Relaxed structures from a DFT study of HCOOH adsorbed on β-Si3N4(0001) with 6.0 F and 6.0 NH per nm²

They can include metastable forms and reference structures, such as a clean host or a free molecule. Learned potentials proposed many of the starting structures, and made any amorphous part.

A slab (CF9H29N60O2Si45), relaxed in r2SCAN+rVV10 with the first 60 atoms held:
146
Lattice="13.1581 0 0 -6.5791 11.3953 0 0 0 25" pbc="T T F"
H 10.907 0.976 5
H 6.859 1.361 5
H 1.971 1.461 5
H 4.328 4.775 5
H 0.28 5.159 5
H 8.55 5.26 5
H -2.251 8.573 5
H 6.859 8.957 5
H 1.971 9.058 5
H 4.546 1.866 5.36
H -0.657 2.727 5.36
H 9.268 3.005 5.359
H -2.033 5.664 5.36
H 5.922 6.525 5.36
H 2.689 6.803 5.359
H 4.546 9.463 5.36
H -0.657 10.323 5.36
H -3.89 10.602 5.359
N 8.772 0 6.197
Si 10.487 0.212 6.197
Si 7.731 1.379 6.197
Si 1.52 2.207 6.197
N -0.203 2.392 6.197
N 4.609 2.426 6.197
N 8.752 2.779 6.197
N 2.193 3.798 6.197
Si 3.908 4.011 6.197
Si 1.152 5.177 6.197
Si 8.099 6.006 6.197
N -1.97 6.225 6.197
N 6.376 6.191 6.197
N 2.173 6.577 6.197
N -4.386 7.597 6.197
Si -2.672 7.809 6.197
Si 7.731 8.975 6.197
Si 1.52 9.804 6.197
N -0.203 9.989 6.197
N 4.609 10.023 6.197
N -4.406 10.375 6.197
N 4.386 0 7.649
N 10.985 1.02 7.649
N 1.97 1.372 7.649
N 6.782 1.406 7.649
Si 5.059 1.591 7.649
Si -1.152 2.42 7.649
Si 9.251 3.586 7.649
N -2.193 3.799 7.649
N 4.406 4.818 7.649
N 0.203 5.205 7.649
N 8.549 5.171 7.649
Si -1.52 5.389 7.649
Si 5.427 6.218 7.649
Si 2.672 7.384 7.649
N 4.386 7.597 7.649
N -2.173 8.617 7.649
N 1.97 8.969 7.649
N 6.782 9.003 7.649
Si 5.059 9.188 7.649
Si -1.152 10.017 7.649
Si -3.908 11.183 7.649
N 8.774 -0.001 9.105
Si 10.491 0.2 9.095
Si 7.742 1.385 9.091
Si 1.508 2.213 9.092
N -0.22 2.389 9.106
N 4.622 2.417 9.102
N 8.757 2.795 9.105
N 2.194 3.8 9.107
Si 3.911 4.001 9.093
Si 1.16 5.187 9.094
Si 8.086 6.008 9.094
N -1.959 6.212 9.106
N 6.359 6.182 9.102
N 2.176 6.593 9.102
N 8.77 7.596 9.105
Si -2.672 7.797 9.092
Si 7.737 8.983 9.094
Si 1.51 9.807 9.094
N -0.218 9.983 9.102
N 4.623 10.013 9.103
N -4.404 10.391 9.102
N 10.956 1.017 10.544
N 1.993 1.402 10.536
N 6.797 1.372 10.535
N 4.381 4.82 10.544
N 0.219 5.18 10.543
N 8.556 5.194 10.545
N -2.209 8.622 10.535
N 1.985 8.991 10.541
N 6.795 8.979 10.542
Si 5.082 1.581 10.561
Si -1.166 2.402 10.573
Si 9.24 3.604 10.574
Si -1.501 5.387 10.573
Si 5.417 6.21 10.569
Si 2.669 7.402 10.567
N 4.386 7.598 10.646
Si 5.075 9.186 10.572
Si -1.167 10.001 10.563
Si -3.912 11.203 10.563
N 4.386 -0.001 10.656
N 10.963 3.798 10.675
N -0.142 2.358 11.947
N 4.608 2.48 11.939
N 8.688 2.741 11.947
N -1.97 6.297 11.947
N 2.138 6.538 11.947
N -0.153 9.962 11.939
N -4.453 10.347 11.94
Si 10.467 0.209 11.987
Si 7.73 1.346 11.981
Si 1.543 2.218 11.982
Si 3.888 4.005 11.972
Si 1.159 5.16 11.984
Si 8.108 6.026 11.986
N 6.423 6.183 11.954
Si -2.697 7.826 11.981
Si 7.735 8.963 11.984
Si 1.531 9.813 11.985
N 4.596 10.071 11.955
N 2.197 3.799 12.14
N -4.388 7.601 12.134
N 2.191 11.39 12.137
H 4.633 1.953 12.802
H -0.61 2.592 12.814
H 9.136 3.019 12.812
H -1.956 5.77 12.811
H 5.962 6.595 12.763
H 2.654 6.803 12.781
H 4.539 9.488 12.789
H -0.623 10.184 12.807
H -4.019 10.637 12.807
F 10.924 1.061 13.257
F 6.768 1.33 13.255
F 2.042 1.402 13.258
F 4.371 4.785 13.292
F 0.204 5.137 13.261
F 8.611 5.203 13.258
F -2.233 8.666 13.255
F 1.977 9.001 13.278
F 6.812 8.97 13.277
O 4.403 7.693 13.946
H 4.253 5.603 14.933
C 4.248 7.465 15.124
O 4.169 6.255 15.656
H 4.152 8.239 15.894

A slab (CF9H29N60O2Si45), relaxed in r2SCAN+rVV10 with the first 60 atoms held:
146
Lattice="13.1581 0 0 -6.5791 11.3953 0 0 0 25" pbc="T T F"
H 10.907 0.976 5
H 6.859 1.361 5
H 1.971 1.461 5
H 4.328 4.775 5
H 0.28 5.159 5
H 8.55 5.26 5
H -2.251 8.573 5
H 6.859 8.957 5
H 1.971 9.058 5
H 4.546 1.866 5.36
H -0.657 2.727 5.36
H 9.268 3.005 5.359
H -2.033 5.664 5.36
H 5.922 6.525 5.36
H 2.689 6.803 5.359
H 4.546 9.463 5.36
H -0.657 10.323 5.36
H -3.89 10.602 5.359
N 8.772 0 6.197
Si 10.487 0.212 6.197
Si 7.731 1.379 6.197
Si 1.52 2.207 6.197
N -0.203 2.392 6.197
N 4.609 2.426 6.197
N 8.752 2.779 6.197
N 2.193 3.798 6.197
Si 3.908 4.011 6.197
Si 1.152 5.177 6.197
Si 8.099 6.006 6.197
N -1.97 6.225 6.197
N 6.376 6.191 6.197
N 2.173 6.577 6.197
N -4.386 7.597 6.197
Si -2.672 7.809 6.197
Si 7.731 8.975 6.197
Si 1.52 9.804 6.197
N -0.203 9.989 6.197
N 4.609 10.023 6.197
N -4.406 10.375 6.197
N 4.386 0 7.649
N 10.985 1.02 7.649
N 1.97 1.372 7.649
N 6.782 1.406 7.649
Si 5.059 1.591 7.649
Si -1.152 2.42 7.649
Si 9.251 3.586 7.649
N -2.193 3.799 7.649
N 4.406 4.818 7.649
N 0.203 5.205 7.649
N 8.549 5.171 7.649
Si -1.52 5.389 7.649
Si 5.427 6.218 7.649
Si 2.672 7.384 7.649
N 4.386 7.597 7.649
N -2.173 8.617 7.649
N 1.97 8.969 7.649
N 6.782 9.003 7.649
Si 5.059 9.188 7.649
Si -1.152 10.017 7.649
Si -3.908 11.183 7.649
N 8.77 -0.001 9.106
Si 10.487 0.2 9.092
Si 7.737 1.386 9.094
Si 1.51 2.21 9.094
N -0.218 2.387 9.102
N 4.624 2.416 9.103
N 8.754 2.795 9.102
N 2.195 3.797 9.105
Si 3.912 3.998 9.095
Si 1.163 5.183 9.091
Si 8.087 6.012 9.092
N -1.957 6.216 9.102
N 6.359 6.187 9.106
N 2.178 6.593 9.105
N -4.386 7.599 9.107
Si -2.668 7.8 9.092
Si 7.739 8.986 9.094
Si 1.507 9.806 9.094
N -0.219 9.98 9.101
N 4.62 10.011 9.106
N -4.403 10.392 9.103
N 10.948 1.026 10.535
N 1.985 1.395 10.541
N 6.795 1.383 10.542
N 4.377 4.815 10.544
N 0.217 5.171 10.535
N 8.572 5.2 10.536
N -2.197 8.618 10.543
N 1.977 8.992 10.544
N 6.798 8.979 10.543
N 4.387 0.001 10.647
Si 5.075 1.589 10.572
Si -1.167 2.405 10.563
Si 9.246 3.607 10.563
Si -1.498 5.381 10.561
Si 5.413 6.2 10.574
Si 2.662 7.402 10.574
Si 5.079 9.185 10.573
Si -1.163 10.008 10.567
Si -3.911 11.201 10.569
N -2.193 3.799 10.656
N 4.385 7.597 10.675
N -0.154 2.366 11.938
N 8.705 2.751 11.941
N 6.437 6.155 11.948
N -1.971 6.279 11.939
N 2.109 6.54 11.947
N 4.609 10.095 11.947
Si 10.463 0.229 11.981
Si 7.736 1.367 11.984
Si 1.531 2.216 11.985
N 4.594 2.474 11.955
Si 3.887 4.008 11.987
Si 1.15 5.145 11.982
Si 8.122 6.017 11.982
Si -2.692 7.805 11.972
Si 7.74 8.96 11.986
Si 1.532 9.824 11.985
N -0.155 9.982 11.952
N -4.439 10.337 11.95
N 8.77 0.005 12.134
N 2.191 3.793 12.136
N -4.383 7.597 12.139
H 4.518 1.886 12.785
H -0.624 2.585 12.808
H 9.142 3.039 12.806
H -1.95 5.75 12.802
H 5.97 6.392 12.814
H 2.56 6.815 12.811
H 4.63 9.571 12.813
H -0.613 10.412 12.751
H -3.927 10.601 12.788
F 10.925 1.069 13.256
F 1.977 1.404 13.276
F 6.814 1.37 13.28
F 4.344 4.861 13.257
F 0.188 5.13 13.255
F 8.621 5.2 13.258
F -2.21 8.585 13.292
F 6.781 8.934 13.261
F 2.03 9.002 13.258
O 4.394 0.101 13.948
H -1.919 9.406 14.912
C -1.911 11.268 15.104
O -1.769 10.057 15.623
H 4.835 0.647 15.861

A slab (CF9H29N60O2Si45), relaxed in r2SCAN+rVV10 with the first 60 atoms held:
146
Lattice="13.1581 0 0 -6.5791 11.3953 0 0 0 25" pbc="T T F"
H 10.907 0.976 5
H 6.859 1.361 5
H 1.971 1.461 5
H 4.328 4.775 5
H 0.28 5.159 5
H 8.55 5.26 5
H -2.251 8.573 5
H 6.859 8.957 5
H 1.971 9.058 5
H 4.546 1.866 5.36
H -0.657 2.727 5.36
H 9.268 3.005 5.359
H -2.033 5.664 5.36
H 5.922 6.525 5.36
H 2.689 6.803 5.359
H 4.546 9.463 5.36
H -0.657 10.323 5.36
H -3.89 10.602 5.359
N 8.772 0 6.197
Si 10.487 0.212 6.197
Si 7.731 1.379 6.197
Si 1.52 2.207 6.197
N -0.203 2.392 6.197
N 4.609 2.426 6.197
N 8.752 2.779 6.197
N 2.193 3.798 6.197
Si 3.908 4.011 6.197
Si 1.152 5.177 6.197
Si 8.099 6.006 6.197
N -1.97 6.225 6.197
N 6.376 6.191 6.197
N 2.173 6.577 6.197
N -4.386 7.597 6.197
Si -2.672 7.809 6.197
Si 7.731 8.975 6.197
Si 1.52 9.804 6.197
N -0.203 9.989 6.197
N 4.609 10.023 6.197
N -4.406 10.375 6.197
N 4.386 0 7.649
N 10.985 1.02 7.649
N 1.97 1.372 7.649
N 6.782 1.406 7.649
Si 5.059 1.591 7.649
Si -1.152 2.42 7.649
Si 9.251 3.586 7.649
N -2.193 3.799 7.649
N 4.406 4.818 7.649
N 0.203 5.205 7.649
N 8.549 5.171 7.649
Si -1.52 5.389 7.649
Si 5.427 6.218 7.649
Si 2.672 7.384 7.649
N 4.386 7.597 7.649
N -2.173 8.617 7.649
N 1.97 8.969 7.649
N 6.782 9.003 7.649
Si 5.059 9.188 7.649
Si -1.152 10.017 7.649
Si -3.908 11.183 7.649
N 8.771 0 9.103
Si 10.487 0.202 9.092
Si 7.738 1.385 9.093
Si 1.51 2.21 9.093
N -0.218 2.386 9.104
N 4.62 2.416 9.104
N 8.755 2.794 9.103
N 2.193 3.798 9.103
Si 3.909 4 9.092
Si 1.161 5.184 9.092
Si 8.088 6.01 9.092
N -1.958 6.215 9.103
N 6.36 6.186 9.105
N 2.176 6.593 9.105
N -4.386 7.597 9.105
Si -2.669 7.8 9.091
Si 7.738 8.983 9.093
Si 1.508 9.807 9.093
N -0.22 9.981 9.106
N 4.621 10.013 9.104
N -4.402 10.39 9.105
N 10.949 1.028 10.535
N 1.995 1.397 10.537
N 6.793 1.374 10.536
N 4.367 4.828 10.536
N 0.214 5.171 10.535
N 8.573 5.197 10.535
N -2.205 8.622 10.539
N 1.993 8.996 10.537
N 6.792 8.969 10.537
Si 5.077 1.589 10.572
Si -1.162 2.404 10.57
Si 9.245 3.601 10.568
Si -1.501 5.383 10.565
Si 5.413 6.205 10.57
Si 2.662 7.402 10.572
Si 5.074 9.187 10.571
Si -1.157 10.004 10.58
Si -3.911 11.199 10.572
N 4.388 -0.001 10.673
N -2.192 3.798 10.668
N 4.384 7.598 10.674
N -0.141 2.353 11.944
N 4.608 2.5 11.945
N 8.694 2.746 11.942
N 6.433 6.148 11.946
N -1.972 6.289 11.943
N 2.103 6.543 11.946
N 4.612 10.101 11.945
N -4.463 10.335 11.946
Si 10.461 0.233 11.981
Si 7.726 1.358 11.984
Si 1.546 2.217 11.982
Si 3.883 4.028 11.982
Si 1.145 5.149 11.982
Si 8.117 6.011 11.98
Si -2.706 7.812 11.965
Si 7.724 8.949 11.981
Si 1.545 9.82 11.982
N -0.143 9.946 11.957
N 8.769 0.005 12.134
N 2.19 3.799 12.134
N 8.765 7.593 12.132
H 4.661 1.985 12.816
H -0.609 2.584 12.812
H 9.127 3.033 12.811
H -2.001 5.742 12.794
H 5.965 6.379 12.814
H 2.541 6.828 12.813
H 4.625 9.573 12.809
H -0.555 10.267 12.832
H -4.036 10.632 12.815
F 6.764 1.363 13.247
F 2.076 8.994 13.242
F 10.925 1.075 13.253
F 2.04 1.396 13.255
F 4.342 4.872 13.254
F 0.182 5.13 13.253
F 8.624 5.198 13.254
F -2.232 8.622 13.269
F 6.769 8.927 13.256
H -0.806 8.174 14.394
O -0.16 10.344 14.921
O -0.2 8.102 15.155
C 0.177 9.334 15.485
H 0.848 9.308 16.354
